Relaxed structures from a DFT study of an adatom of Cu on free-standing monolayer 1T-HfS2

They can include metastable forms and reference structures, such as a clean host or a free molecule. Learned potentials proposed many of the starting structures, and made any amorphous part.

A slab (CuHf36S72, charge +2, net moment 1 μB), relaxed in r2SCAN+rVV10:
109
Lattice="21.7999 0 0 -10.8999 18.8793 0 0 0 19" pbc="T T F"
S 19.986 1.047 7.797
S 1.822 1.053 7.78
S 5.452 1.055 7.798
S 9.083 1.055 7.798
S 12.715 1.055 7.796
S 16.347 1.054 7.778
S 0.008 4.195 7.776
S 3.648 4.201 7.79
S 7.268 4.197 7.808
S 10.9 4.198 7.808
S 14.521 4.202 7.79
S 18.161 4.196 7.777
S -1.816 7.338 7.786
S 1.825 7.339 7.792
S 5.456 7.338 7.804
S 9.085 7.339 7.813
S 12.713 7.339 7.806
S 16.343 7.34 7.793
S -3.635 10.487 7.784
S 0.003 10.486 7.783
S 3.64 10.484 7.792
S 7.272 10.484 7.803
S 10.898 10.485 7.805
S 14.528 10.485 7.795
S -5.453 13.635 7.787
S -1.816 13.635 7.782
S 1.82 13.634 7.783
S 5.456 13.628 7.791
S 9.085 13.618 7.788
S 12.713 13.63 7.796
S -7.269 16.783 7.791
S -3.634 16.785 7.788
S 0.001 16.785 7.786
S 3.637 16.783 7.786
S 7.271 16.775 7.776
S 10.899 16.775 7.779
Hf 9.084 3.148 9.244
Hf -1.816 3.197 9.163
Hf 1.868 3.175 9.188
Hf 16.299 3.175 9.188
Hf -3.639 6.316 9.224
Hf 0.008 6.316 9.223
Hf 3.644 6.312 9.247
Hf 14.524 6.313 9.249
Hf -5.448 9.448 9.224
Hf -1.815 9.447 9.216
Hf 1.818 9.447 9.222
Hf 5.452 9.437 9.238
Hf 12.716 9.437 9.241
Hf -7.257 12.581 9.227
Hf -3.629 12.587 9.22
Hf -0.001 12.587 9.218
Hf 3.627 12.581 9.222
Hf 7.255 12.566 9.245
Hf 10.913 12.565 9.249
Hf -9.065 15.713 9.228
Hf -5.441 15.727 9.222
Hf -1.815 15.729 9.221
Hf 1.811 15.727 9.217
Hf 5.435 15.714 9.223
Hf 9.085 15.671 9.186
Hf -10.856 18.852 9.167
Hf -7.242 18.873 9.23
Hf -3.626 18.874 9.229
Hf -0.006 18.874 9.227
Hf 3.611 18.872 9.227
Hf 7.224 18.854 9.162
Hf 5.472 3.145 9.252
Hf 12.695 3.145 9.25
Hf 7.271 6.295 9.253
Hf 10.896 6.295 9.254
Hf 9.083 9.434 9.251
S 0.039 2.121 10.698
S 3.622 2.099 10.66
S 7.269 2.089 10.681
S 10.901 2.088 10.679
S 14.547 2.098 10.658
S 18.132 2.118 10.697
S -1.815 5.228 10.651
S 1.814 5.235 10.656
S 5.447 5.242 10.681
S 9.084 5.239 10.687
S 12.722 5.241 10.681
S 16.356 5.233 10.657
S -3.628 8.389 10.662
S -0.001 8.39 10.661
S 3.629 8.395 10.675
S 7.264 8.392 10.684
S 10.905 8.392 10.685
S 14.541 8.395 10.677
S -5.445 11.538 10.663
S -1.815 11.536 10.657
S 1.815 11.538 10.661
S 5.444 11.539 10.674
S 9.083 11.539 10.679
S 12.725 11.538 10.678
S -7.265 14.685 10.666
S -3.632 14.682 10.66
S 0.002 14.682 10.658
S 3.634 14.685 10.661
S 7.274 14.689 10.655
S 10.893 14.69 10.658
S -9.096 17.836 10.655
S -5.451 17.827 10.668
S -1.815 17.825 10.665
S 1.821 17.826 10.664
S 5.466 17.835 10.651
S 9.083 17.782 10.699
Cu 19.986 1.044 11.224

A slab (CuHf36S72, charge +2, net moment 1 μB), relaxed in r2SCAN+rVV10:
109
Lattice="21.7999 0 0 -10.8999 18.8793 0 0 0 19" pbc="T T F"
S 1.882 1.085 7.595
S 19.918 1.087 7.595
S 10.902 16.709 7.595
S 5.486 1.071 7.721
S 16.317 1.074 7.727
S -0.001 4.191 7.701
S 3.673 4.213 7.714
S 18.129 4.213 7.726
S -1.829 7.344 7.73
S 1.826 7.344 7.723
S -3.644 10.486 7.745
S -0.002 10.49 7.73
S 3.642 10.485 7.734
S 7.277 10.474 7.749
S -5.455 13.629 7.734
S -1.82 13.638 7.735
S 1.816 13.638 7.73
S 5.453 13.628 7.722
S 9.088 13.594 7.712
S 12.716 13.595 7.719
S -7.272 16.786 7.71
S -3.629 16.791 7.735
S -0.002 16.794 7.746
S 3.627 16.793 7.731
S 7.271 16.787 7.702
S 9.092 1.062 7.763
S 12.711 1.063 7.766
S 7.285 4.202 7.766
S 10.904 4.199 7.785
S 14.523 4.202 7.777
S 5.468 7.341 7.75
S 9.094 7.336 7.777
S 12.716 7.337 7.784
S 16.335 7.341 7.764
S 10.904 10.47 7.764
S 14.527 10.476 7.761
Hf -0.002 0.003 8.742
Hf 3.688 0.019 9.101
Hf 18.114 0.014 9.101
Hf 1.858 3.188 9.093
Hf 19.946 3.187 9.1
Hf 0.003 6.312 9.143
Hf 5.437 15.722 9.143
Hf 9.07 15.677 9.093
Hf 12.729 15.678 9.1
Hf 7.289 0 9.186
Hf 10.901 0 9.201
Hf 5.476 3.163 9.19
Hf 9.092 3.152 9.22
Hf 12.71 3.151 9.226
Hf 16.327 3.161 9.206
Hf -3.641 6.314 9.186
Hf 3.645 6.314 9.172
Hf 7.275 6.299 9.211
Hf 10.901 6.294 9.23
Hf 14.527 6.298 9.225
Hf -5.449 9.441 9.199
Hf -1.814 9.447 9.168
Hf 1.818 9.447 9.162
Hf 5.451 9.44 9.184
Hf 9.084 9.431 9.209
Hf 12.717 9.431 9.218
Hf -7.254 12.568 9.184
Hf -3.626 12.585 9.173
Hf 0.001 12.587 9.168
Hf 3.629 12.583 9.162
Hf 7.256 12.567 9.171
Hf 10.9 12.556 9.188
Hf -5.435 15.725 9.153
Hf -1.811 15.729 9.173
Hf 1.813 15.728 9.169
Hf 3.612 18.877 9.187
S 0.01 2.06 10.512
S -9.117 17.849 10.514
S 9.122 17.841 10.513
S 3.601 2.083 10.563
S 7.256 2.091 10.635
S 14.546 2.086 10.642
S 18.208 2.075 10.569
S -1.802 5.218 10.581
S 1.813 5.222 10.574
S 5.438 5.242 10.627
S 16.367 5.241 10.641
S -3.62 8.391 10.624
S 0.004 8.379 10.598
S 3.626 8.391 10.612
S 7.259 8.396 10.64
S -5.445 11.547 10.625
S -1.813 11.538 10.609
S 1.819 11.537 10.603
S 5.448 11.545 10.612
S 9.08 11.55 10.626
S 12.718 11.551 10.632
S -7.286 14.704 10.584
S -3.643 14.69 10.606
S 0.002 14.682 10.609
S 3.646 14.687 10.598
S 7.285 14.699 10.574
S 10.898 14.72 10.563
S -5.478 17.838 10.585
S -1.822 17.822 10.626
S 1.824 17.82 10.626
S 5.481 17.832 10.582
S 10.9 2.088 10.653
S 9.079 5.243 10.658
S 12.722 5.242 10.664
S 10.9 8.397 10.657
S 14.543 8.397 10.651
Cu 0.002 0 11.405

A slab (CuHf36S72, charge +1), relaxed in r2SCAN+rVV10:
109
Lattice="21.7999 0 0 -10.8999 18.8793 0 0 0 19" pbc="T T F"
S 19.985 1.049 7.812
S 1.821 1.052 7.789
S 5.452 1.052 7.798
S 9.084 1.051 7.795
S 12.716 1.052 7.796
S 16.349 1.053 7.787
S 0.005 4.196 7.788
S 3.642 4.2 7.792
S 7.267 4.197 7.799
S 10.901 4.197 7.798
S 14.526 4.201 7.79
S 18.164 4.197 7.787
S -1.816 7.342 7.796
S 1.821 7.342 7.797
S 5.452 7.341 7.798
S 9.084 7.343 7.8
S 12.716 7.342 7.799
S 16.347 7.343 7.797
S -3.633 10.49 7.795
S 0.001 10.49 7.794
S 3.636 10.488 7.794
S 7.27 10.489 7.799
S 10.9 10.489 7.8
S 14.532 10.489 7.797
S -5.449 13.635 7.797
S -1.816 13.636 7.796
S 1.817 13.635 7.794
S 5.453 13.632 7.797
S 9.085 13.626 7.792
S 12.716 13.633 7.8
S -7.266 16.782 7.799
S -3.632 16.782 7.796
S 0 16.782 7.794
S 3.635 16.782 7.796
S 7.27 16.778 7.788
S 10.9 16.778 7.789
Hf 5.47 3.146 9.245
Hf 12.698 3.146 9.243
Hf -1.815 3.196 9.181
Hf 1.863 3.172 9.198
Hf 9.084 3.15 9.233
Hf 16.306 3.172 9.195
Hf -3.64 6.316 9.233
Hf 0.008 6.317 9.234
Hf 3.643 6.31 9.244
Hf 7.271 6.296 9.239
Hf 10.897 6.296 9.239
Hf 14.525 6.311 9.244
Hf -5.449 9.448 9.23
Hf -1.816 9.448 9.228
Hf 1.818 9.448 9.228
Hf 5.453 9.438 9.232
Hf 9.084 9.436 9.24
Hf 12.716 9.438 9.234
Hf -7.259 12.582 9.232
Hf -3.629 12.588 9.233
Hf -0.002 12.588 9.232
Hf 3.627 12.583 9.228
Hf 7.256 12.569 9.245
Hf 10.912 12.569 9.247
Hf -9.066 15.715 9.236
Hf -5.442 15.729 9.23
Hf -1.816 15.73 9.233
Hf 1.81 15.729 9.227
Hf 5.434 15.717 9.233
Hf 9.084 15.678 9.197
Hf -10.856 18.853 9.184
Hf -7.242 18.874 9.236
Hf -3.625 18.876 9.23
Hf -0.006 18.876 9.229
Hf 3.611 18.875 9.233
Hf 7.226 18.855 9.182
S 0.043 2.124 10.707
S 3.63 2.102 10.662
S 7.271 2.095 10.674
S 10.898 2.095 10.673
S 14.539 2.102 10.659
S 18.125 2.123 10.706
S -1.816 5.235 10.662
S 1.818 5.24 10.661
S 5.451 5.245 10.673
S 9.084 5.243 10.673
S 12.718 5.244 10.673
S 16.35 5.238 10.66
S -3.631 8.392 10.67
S 0 8.392 10.67
S 3.633 8.396 10.673
S 7.265 8.392 10.673
S 10.902 8.391 10.674
S 14.536 8.395 10.674
S -5.448 11.538 10.671
S -1.815 11.537 10.67
S 1.817 11.538 10.669
S 5.446 11.537 10.673
S 9.084 11.537 10.674
S 12.722 11.536 10.675
S -7.265 14.685 10.673
S -3.632 14.685 10.671
S 0.002 14.685 10.669
S 3.633 14.685 10.669
S 7.273 14.687 10.66
S 10.895 14.687 10.662
S -9.091 17.835 10.664
S -5.448 17.83 10.672
S -1.815 17.83 10.67
S 1.818 17.83 10.669
S 5.459 17.836 10.661
S 9.083 17.782 10.707
Cu 19.984 1.05 11.213

A slab (CuHf36S72, charge +1), relaxed in r2SCAN+rVV10:
109
Lattice="21.7999 0 0 -10.8999 18.8793 0 0 0 19" pbc="T T F"
S 1.883 1.086 7.616
S 19.926 1.084 7.602
S 10.904 16.709 7.612
S 5.478 1.067 7.732
S 12.708 1.059 7.748
S 16.322 1.067 7.712
S 0.006 4.192 7.71
S 3.665 4.21 7.73
S 18.138 4.213 7.712
S -1.821 7.347 7.73
S 1.827 7.345 7.735
S 16.339 7.346 7.748
S -3.637 10.488 7.745
S 0.001 10.49 7.741
S 3.639 10.485 7.745
S -5.45 13.63 7.737
S -1.817 13.636 7.743
S 1.815 13.635 7.74
S 5.452 13.626 7.731
S 9.086 13.602 7.723
S 12.717 13.605 7.726
S -7.268 16.785 7.721
S -3.628 16.788 7.739
S -0.001 16.788 7.745
S 3.627 16.785 7.728
S 7.273 16.782 7.707
S 9.088 1.059 7.756
S 7.277 4.201 7.765
S 10.899 4.2 7.769
S 14.521 4.203 7.752
S 5.462 7.342 7.757
S 9.087 7.339 7.77
S 12.712 7.341 7.767
S 7.273 10.478 7.753
S 10.901 10.477 7.759
S 14.529 10.48 7.753
Hf 0.003 -0.001 8.764
Hf 3.682 0.01 9.127
Hf 18.121 0.011 9.104
Hf 1.85 3.182 9.122
Hf 19.952 3.182 9.104
Hf 5.436 15.726 9.149
Hf 9.07 15.685 9.115
Hf 12.731 15.686 9.123
Hf 7.287 0 9.185
Hf 10.901 0.001 9.189
Hf 14.515 0.001 9.169
Hf 5.471 3.158 9.195
Hf 9.091 3.151 9.207
Hf 12.712 3.151 9.2
Hf 16.331 3.158 9.174
Hf -3.641 6.31 9.17
Hf 0 6.31 9.152
Hf 3.643 6.309 9.184
Hf 7.274 6.297 9.208
Hf 10.901 6.293 9.212
Hf 14.528 6.297 9.199
Hf -5.449 9.44 9.188
Hf -1.816 9.446 9.174
Hf 1.817 9.445 9.175
Hf 5.451 9.439 9.19
Hf 9.084 9.432 9.204
Hf 12.718 9.432 9.203
Hf -7.256 12.57 9.179
Hf -3.627 12.584 9.178
Hf 0.001 12.587 9.18
Hf 3.629 12.584 9.172
Hf 7.257 12.57 9.178
Hf 10.902 12.562 9.186
Hf -5.436 15.725 9.161
Hf -1.812 15.73 9.177
Hf 1.813 15.73 9.172
S -0.003 2.073 10.523
S -9.112 17.846 10.529
S 9.103 17.845 10.521
S 3.605 2.083 10.581
S 7.261 2.092 10.633
S 10.904 2.092 10.636
S 14.545 2.091 10.617
S 18.195 2.082 10.56
S -1.812 5.224 10.579
S 1.81 5.228 10.589
S 5.442 5.242 10.632
S 9.083 5.243 10.646
S 12.723 5.242 10.641
S 16.362 5.239 10.617
S -3.627 8.388 10.617
S 0 8.38 10.606
S 3.628 8.392 10.622
S 7.263 8.396 10.638
S 10.901 8.395 10.644
S 14.54 8.393 10.634
S -5.448 11.542 10.621
S -1.816 11.536 10.616
S 1.819 11.538 10.614
S 5.448 11.545 10.619
S 9.083 11.548 10.625
S 12.719 11.547 10.626
S -7.279 14.696 10.592
S -3.641 14.689 10.612
S 0.002 14.685 10.615
S 3.644 14.691 10.604
S 7.28 14.699 10.584
S 10.899 14.716 10.575
S -5.467 17.835 10.595
S -1.817 17.826 10.623
S 1.825 17.827 10.616
S 5.47 17.837 10.577
Cu 21.788 0.007 11.398

A slab (CuHf36S72, net moment 1 μB), relaxed in r2SCAN+rVV10:
109
Lattice="21.7999 0 0 -10.8999 18.8793 0 0 0 19" pbc="T T F"
S 19.984 1.05 7.825
S 1.818 1.055 7.813
S 5.451 1.053 7.808
S 9.086 1.054 7.813
S 12.72 1.054 7.813
S 16.349 1.055 7.817
S 0.006 4.194 7.815
S 3.637 4.198 7.814
S 7.268 4.198 7.82
S 10.903 4.198 7.822
S 14.531 4.197 7.818
S 18.161 4.194 7.816
S -1.816 7.338 7.816
S 1.821 7.34 7.811
S 5.453 7.341 7.821
S 9.085 7.342 7.82
S 12.717 7.339 7.822
S 16.348 7.338 7.812
S -3.634 10.486 7.807
S 0.003 10.487 7.809
S 3.638 10.487 7.815
S 7.269 10.488 7.82
S 10.899 10.487 7.819
S 14.531 10.485 7.812
S -5.451 13.634 7.805
S -1.814 13.635 7.802
S 1.821 13.635 7.809
S 5.454 13.635 7.811
S 9.084 13.632 7.813
S 12.714 13.634 7.807
S -7.268 16.784 7.811
S -3.631 16.785 7.805
S 0.003 16.785 7.808
S 3.638 16.784 7.817
S 7.272 16.779 7.815
S 10.896 16.779 7.813
Hf 7.272 0.002 9.246
Hf 10.898 0.002 9.248
Hf -1.816 3.192 9.213
Hf 1.855 3.168 9.233
Hf 16.314 3.168 9.237
Hf -5.451 9.442 9.247
Hf -1.816 9.445 9.243
Hf 1.821 9.442 9.249
Hf -7.265 12.582 9.244
Hf -3.632 12.586 9.24
Hf 0.001 12.586 9.243
Hf 3.634 12.583 9.249
Hf -5.443 15.73 9.238
Hf -1.815 15.733 9.241
Hf 1.813 15.73 9.244
Hf 9.085 15.69 9.233
Hf -10.859 18.856 9.214
Hf 7.229 18.858 9.213
Hf 5.465 3.147 9.263
Hf 9.085 3.15 9.254
Hf 12.704 3.147 9.268
Hf -3.637 6.31 9.258
Hf 0.005 6.31 9.256
Hf 3.641 6.305 9.264
Hf 7.269 6.294 9.262
Hf 10.899 6.294 9.263
Hf 14.528 6.305 9.268
Hf 5.454 9.438 9.254
Hf 9.084 9.438 9.261
Hf 12.715 9.438 9.252
Hf 7.261 12.575 9.264
Hf 10.908 12.574 9.262
Hf -9.069 15.719 9.252
Hf 5.439 15.721 9.257
Hf -7.248 18.875 9.253
Hf 3.617 18.875 9.258
S 0.052 2.127 10.745
S 3.633 2.097 10.685
S 7.27 2.092 10.694
S 10.897 2.093 10.696
S 14.537 2.097 10.691
S 18.119 2.126 10.747
S -1.815 5.237 10.699
S 1.817 5.242 10.687
S 5.45 5.243 10.703
S 9.084 5.241 10.697
S 12.718 5.244 10.706
S 16.353 5.243 10.69
S -3.63 8.395 10.688
S -0.002 8.394 10.688
S 3.632 8.396 10.695
S 7.266 8.392 10.696
S 10.904 8.393 10.696
S 14.537 8.398 10.695
S -5.447 11.539 10.685
S -1.816 11.538 10.681
S 1.815 11.539 10.689
S 5.446 11.537 10.695
S 9.086 11.539 10.702
S 12.724 11.538 10.692
S -7.261 14.685 10.683
S -3.633 14.684 10.678
S 0 14.684 10.681
S 3.63 14.685 10.688
S 7.27 14.686 10.687
S 10.902 14.686 10.685
S -9.087 17.833 10.696
S -5.447 17.826 10.684
S -1.816 17.828 10.687
S 1.816 17.826 10.689
S 5.459 17.834 10.699
S 9.086 17.772 10.745
Cu 19.985 1.049 11.198

A slab (CuHf36S72, net moment 1 μB), relaxed in r2SCAN+rVV10:
109
Lattice="21.7999 0 0 -10.8999 18.8793 0 0 0 19" pbc="T T F"
S 1.88 1.082 7.618
S 19.923 1.08 7.614
S 10.9 16.712 7.606
S 5.477 1.065 7.727
S 16.323 1.066 7.725
S 0.002 4.188 7.706
S 3.663 4.208 7.722
S 18.137 4.208 7.719
S -1.824 7.341 7.727
S 1.825 7.34 7.728
S -3.64 10.484 7.731
S 0 10.487 7.726
S 3.642 10.483 7.731
S 7.275 10.476 7.747
S 14.527 10.476 7.746
S -5.453 13.629 7.727
S -1.817 13.635 7.73
S 1.817 13.635 7.729
S 5.454 13.628 7.727
S 9.086 13.602 7.721
S 12.715 13.602 7.721
S -7.271 16.786 7.707
S -3.629 16.788 7.728
S 0 16.791 7.734
S 3.63 16.788 7.727
S 7.273 16.785 7.705
S 9.09 1.06 7.756
S 12.71 1.061 7.754
S 7.279 4.2 7.759
S 10.901 4.201 7.773
S 14.522 4.201 7.758
S 5.465 7.339 7.752
S 9.09 7.337 7.773
S 12.712 7.337 7.773
S 16.336 7.34 7.751
S 10.901 10.474 7.753
Hf -10.898 18.877 8.774
Hf 3.678 0.011 9.125
Hf 18.124 0.01 9.121
Hf 1.85 3.182 9.123
Hf 19.953 3.182 9.119
Hf 5.442 15.727 9.15
Hf 9.072 15.688 9.119
Hf 12.73 15.689 9.119
Hf 7.284 0 9.178
Hf 10.901 0.001 9.19
Hf 14.518 0.001 9.177
Hf 5.469 3.158 9.19
Hf 9.09 3.151 9.21
Hf 12.713 3.151 9.209
Hf 16.335 3.158 9.188
Hf -3.641 6.308 9.174
Hf 0 6.306 9.151
Hf 3.643 6.308 9.176
Hf 7.274 6.298 9.208
Hf 10.902 6.295 9.219
Hf 14.53 6.298 9.207
Hf -5.45 9.439 9.186
Hf -1.817 9.444 9.165
Hf 1.817 9.444 9.164
Hf 5.452 9.439 9.186
Hf 9.085 9.434 9.206
Hf 12.718 9.434 9.205
Hf -7.258 12.571 9.172
Hf -3.63 12.583 9.166
Hf 0 12.585 9.165
Hf 3.631 12.584 9.164
Hf 7.26 12.571 9.172
Hf 10.902 12.566 9.184
Hf -5.441 15.726 9.152
Hf -1.813 15.73 9.167
Hf 1.814 15.73 9.165
S 0 2.079 10.536
S -9.104 17.841 10.532
S 9.106 17.841 10.53
S 3.607 2.083 10.586
S 7.259 2.091 10.632
S 10.902 2.09 10.646
S 14.544 2.091 10.631
S 18.197 2.083 10.583
S -1.811 5.232 10.586
S 1.813 5.232 10.587
S 5.44 5.243 10.628
S 16.363 5.243 10.627
S -3.624 8.392 10.618
S 0.001 8.383 10.604
S 3.626 8.392 10.618
S 7.261 8.397 10.643
S 14.542 8.397 10.643
S -5.445 11.546 10.614
S -1.814 11.539 10.603
S 1.817 11.539 10.603
S 5.447 11.546 10.613
S 9.082 11.551 10.624
S 12.721 11.551 10.624
S -7.276 14.695 10.589
S -3.64 14.688 10.605
S 0.002 14.683 10.606
S 3.643 14.689 10.603
S 7.28 14.696 10.588
S 10.901 14.716 10.582
S -5.464 17.834 10.589
S -1.82 17.824 10.618
S 1.823 17.824 10.616
S 5.467 17.835 10.587
S 9.081 5.244 10.65
S 12.723 5.244 10.65
S 10.902 8.397 10.651
Cu -0.003 0.006 11.394

A slab (CuHf36S72, charge +1), relaxed in HSE06:
109
Lattice="21.8967 0 0 -10.9484 18.9631 0 0 0 19" pbc="T T F"
S 1.829 1.059 7.745
S 16.42 1.055 7.732
S 0.008 4.214 7.742
S 14.58 4.223 7.738
S 18.246 4.214 7.731
S -1.82 7.374 7.745
S 16.417 7.375 7.744
S -3.648 10.536 7.744
S 14.593 10.534 7.747
S -5.474 13.698 7.746
S 9.122 13.678 7.745
S 12.769 13.692 7.749
S 3.65 16.856 7.75
S 7.301 16.852 7.736
S 10.947 16.855 7.737
S 5.478 1.062 7.765
S 9.123 1.06 7.764
S 12.768 1.059 7.754
S 20.075 1.054 7.761
S 3.666 4.224 7.759
S 7.299 4.219 7.777
S 10.944 4.218 7.768
S 1.835 7.375 7.762
S 5.478 7.374 7.777
S 9.12 7.374 7.777
S 12.766 7.374 7.76
S 0.005 10.536 7.752
S 3.655 10.532 7.764
S 7.3 10.531 7.77
S 10.943 10.532 7.762
S -1.822 13.698 7.751
S 1.827 13.695 7.754
S 5.477 13.689 7.758
S -7.299 16.861 7.751
S -3.648 16.861 7.754
S 0 16.859 7.754
Hf -1.825 3.206 9.131
Hf 1.877 3.191 9.148
Hf 16.371 3.192 9.128
Hf 9.125 15.744 9.136
Hf -10.909 18.941 9.136
Hf 7.261 18.942 9.126
Hf 5.497 3.16 9.216
Hf 9.124 3.164 9.204
Hf 12.752 3.16 9.2
Hf -3.656 6.343 9.172
Hf 0.007 6.343 9.184
Hf 3.66 6.341 9.214
Hf 7.303 6.324 9.218
Hf 10.945 6.324 9.207
Hf 14.588 6.341 9.193
Hf -5.474 9.49 9.172
Hf -1.824 9.49 9.175
Hf 1.825 9.491 9.19
Hf 5.477 9.481 9.205
Hf 9.124 9.478 9.209
Hf 12.771 9.481 9.189
Hf -7.291 12.639 9.175
Hf -3.646 12.644 9.179
Hf -0.002 12.645 9.186
Hf 3.643 12.639 9.189
Hf 7.287 12.625 9.205
Hf 10.961 12.624 9.198
Hf -9.108 15.786 9.179
Hf -5.467 15.8 9.179
Hf -1.824 15.8 9.187
Hf 1.819 15.8 9.182
Hf 5.46 15.787 9.183
Hf -7.277 18.959 9.188
Hf -3.642 18.959 9.192
Hf -0.006 18.96 9.188
Hf 3.628 18.959 9.179
S 0.035 2.13 10.643
S 3.639 2.11 10.617
S 7.302 2.101 10.639
S 10.951 2.102 10.632
S 14.611 2.113 10.601
S 18.205 2.131 10.634
S -1.829 5.257 10.602
S 1.82 5.259 10.615
S 5.472 5.267 10.644
S 9.127 5.265 10.643
S 12.78 5.267 10.627
S 16.424 5.258 10.596
S -3.649 8.426 10.609
S -0.005 8.427 10.619
S 3.644 8.435 10.638
S 7.298 8.433 10.644
S 10.955 8.432 10.635
S 14.604 8.433 10.619
S -5.473 11.589 10.611
S -1.827 11.587 10.614
S 1.822 11.591 10.624
S 5.47 11.593 10.635
S 9.126 11.594 10.631
S 12.781 11.591 10.622
S -7.3 14.75 10.614
S -3.651 14.748 10.616
S 0.002 14.75 10.62
S 3.651 14.754 10.62
S 7.309 14.758 10.607
S 10.941 14.755 10.604
S -9.134 17.913 10.608
S -5.477 17.907 10.622
S -1.823 17.907 10.624
S 1.83 17.911 10.619
S 5.486 17.918 10.603
S 9.122 17.865 10.638
Cu 20.066 1.053 11.269

A slab (CuHf36S72, net moment 1 μB), relaxed in HSE06:
109
Lattice="21.8967 0 0 -10.9484 18.9631 0 0 0 19" pbc="T T F"
S 1.823 1.056 7.77
S 5.471 1.055 7.765
S 9.122 1.056 7.765
S 12.773 1.055 7.758
S 16.425 1.057 7.762
S 20.074 1.053 7.775
S 0.003 4.21 7.765
S 3.654 4.216 7.761
S 7.297 4.215 7.768
S 10.947 4.216 7.765
S 14.593 4.218 7.756
S 18.246 4.211 7.763
S -1.825 7.372 7.766
S 1.826 7.372 7.761
S 5.474 7.374 7.768
S 9.123 7.376 7.766
S 12.772 7.376 7.767
S 16.421 7.374 7.76
S -3.651 10.535 7.765
S 0 10.534 7.763
S 3.652 10.534 7.765
S 7.3 10.536 7.77
S 10.947 10.537 7.771
S 14.595 10.536 7.769
S -5.477 13.696 7.769
S -1.826 13.696 7.764
S 1.826 13.695 7.763
S 5.478 13.695 7.762
S 9.125 13.69 7.765
S 12.77 13.697 7.768
S -7.303 16.858 7.774
S -3.652 16.857 7.767
S -0.001 16.857 7.763
S 3.653 16.857 7.765
S 7.305 16.854 7.766
S 10.945 16.855 7.771
Hf 7.3 0.001 9.199
Hf 10.946 0.001 9.195
Hf -1.825 3.197 9.167
Hf 1.864 3.183 9.175
Hf 5.487 3.16 9.211
Hf 9.124 3.163 9.196
Hf 12.76 3.16 9.205
Hf 16.383 3.183 9.169
Hf -3.653 6.334 9.201
Hf 0.002 6.334 9.201
Hf 3.655 6.333 9.209
Hf 7.299 6.322 9.203
Hf 10.947 6.322 9.202
Hf 14.592 6.333 9.207
Hf -5.476 9.483 9.198
Hf -1.825 9.486 9.195
Hf 1.826 9.483 9.196
Hf 5.476 9.481 9.198
Hf 9.123 9.481 9.206
Hf 12.771 9.481 9.2
Hf -7.299 12.64 9.203
Hf -3.65 12.642 9.2
Hf 0 12.642 9.197
Hf 3.649 12.64 9.196
Hf 7.292 12.631 9.212
Hf 10.955 12.631 9.215
Hf -9.114 15.794 9.211
Hf -5.471 15.801 9.201
Hf -1.825 15.803 9.198
Hf 1.821 15.801 9.193
Hf 5.464 15.794 9.202
Hf 9.124 15.758 9.179
Hf -10.917 18.945 9.173
Hf 7.268 18.945 9.166
Hf -7.287 18.959 9.208
Hf 3.637 18.959 9.198
S 3.646 2.11 10.632
S 7.302 2.105 10.638
S 10.946 2.104 10.635
S 14.601 2.109 10.624
S -1.825 5.259 10.642
S 1.824 5.265 10.628
S 5.474 5.268 10.643
S 9.124 5.266 10.634
S 12.773 5.266 10.64
S 16.422 5.263 10.626
S -3.647 8.429 10.632
S -0.002 8.429 10.632
S 3.647 8.432 10.637
S 7.296 8.429 10.636
S 10.949 8.428 10.636
S 14.599 8.431 10.638
S -5.473 11.587 10.637
S -1.824 11.587 10.632
S 1.824 11.589 10.633
S 5.469 11.588 10.638
S 9.122 11.588 10.647
S 12.777 11.586 10.643
S -7.296 14.75 10.64
S -3.649 14.749 10.634
S 0.001 14.75 10.63
S 3.646 14.751 10.632
S 7.3 14.752 10.631
S 10.944 14.751 10.635
S -5.473 17.908 10.638
S -1.823 17.91 10.634
S 1.825 17.908 10.63
S 5.481 17.915 10.642
S 0.048 2.138 10.686
S 18.196 2.137 10.681
S -9.131 17.915 10.65
S 9.122 17.854 10.687
Cu 20.071 1.055 11.244
